Relaxed crystal structures

HgIn2Te4 (I-4), relaxed in PBE:
{"group": "I-4", "cell": {"a": 6.411, "c": 12.691}, "sites": [["Hg", "2a", 0, 0, 0], ["In", "2b", 0, 0, 0.5], ["In", "2c", 0, 0.5, 0.25], ["Te", "8g", 0.2246, 0.2702, 0.6374]]}

HgAl2O4 (I-4), relaxed in PBE:
{"group": "I-4", "cell": {"a": 4.915, "c": 8.23}, "sites": [["Hg", "2a", 0, 0, 0], ["Al", "2b", 0, 0, 0.5], ["Al", "2c", 0, 0.5, 0.25], ["O", "8g", 0.2543, 0.1552, 0.6228]]}

AgAlSiO4 (I-4), relaxed in PBE:
{"group": "I-4", "cell": {"a": 4.974, "c": 7.855}, "sites": [["Ag", "2a", 0, 0, 0], ["Si", "2b", 0, 0, 0.5], ["Al", "2c", 0, 0.5, 0.25], ["O", "8g", 0.2403, 0.1258, 0.6194]]}

KPbAlO4 (I-4), relaxed in PBE:
{"group": "I-4", "cell": {"a": 5.777, "c": 8.058}, "sites": [["K", "2a", 0, 0, 0], ["Pb", "2b", 0, 0, 0.5], ["Al", "2c", 0, 0.5, 0.25], ["O", "8g", 0.2731, 0.1366, 0.6378]]}

LiAgCrO4 (I-4), relaxed in PBE:
{"group": "I-4", "cell": {"a": 4.882, "c": 8.754}, "sites": [["Ag", "2a", 0, 0, 0], ["Cr", "2b", 0, 0, 0.5], ["Li", "2c", 0, 0.5, 0.25], ["O", "8g", 0.2316, 0.1558, 0.6088]]}

LiCuMoO4 (I-4), relaxed in PBE:
{"group": "I-4", "cell": {"a": 4.589, "c": 9.362}, "sites": [["Cu", "2a", 0, 0, 0], ["Mo", "2b", 0, 0, 0.5], ["Li", "2c", 0, 0.5, 0.25], ["O", "8g", 0.2529, 0.2008, 0.6084]]}

LiAgCrO4 (I-4), relaxed in PBE:
{"group": "I-4", "cell": {"a": 5.095, "c": 8.203}, "sites": [["Ag", "2a", 0, 0, 0], ["Li", "2b", 0, 0, 0.5], ["Cr", "2c", 0, 0.5, 0.25], ["O", "8g", 0.2851, 0.157, 0.6325]]}

LiCuMoO4 (I-4), relaxed in PBE:
{"group": "I-4", "cell": {"a": 4.785, "c": 8.581}, "sites": [["Cu", "2a", 0, 0, 0], ["Li", "2b", 0, 0, 0.5], ["Mo", "2c", 0, 0.5, 0.25], ["O", "8g", 0.2833, 0.2079, 0.6243]]}

NaAgCrO4 (I-4), relaxed in PBE:
{"group": "I-4", "cell": {"a": 4.868, "c": 10.577}, "sites": [["Ag", "2a", 0, 0, 0], ["Cr", "2b", 0, 0, 0.5], ["Na", "2c", 0, 0.5, 0.25], ["O", "8g", 0.2187, 0.172, 0.5913]]}

NaAgCrO4 (I-4), relaxed in PBE:
{"group": "I-4", "cell": {"a": 5.482, "c": 8.407}, "sites": [["Ag", "2a", 0, 0, 0], ["Na", "2b", 0, 0, 0.5], ["Cr", "2c", 0, 0.5, 0.25], ["O", "8g", 0.3266, 0.1776, 0.6362]]}

LiCuCdBr4 (I-4), relaxed in PBE:
{"group": "I-4", "cell": {"a": 5.898, "c": 11.915}, "sites": [["Cu", "2a", 0, 0, 0], ["Cd", "2b", 0, 0, 0.5], ["Li", "2c", 0, 0.5, 0.25], ["Br", "8g", 0.2635, 0.2622, 0.6255]]}
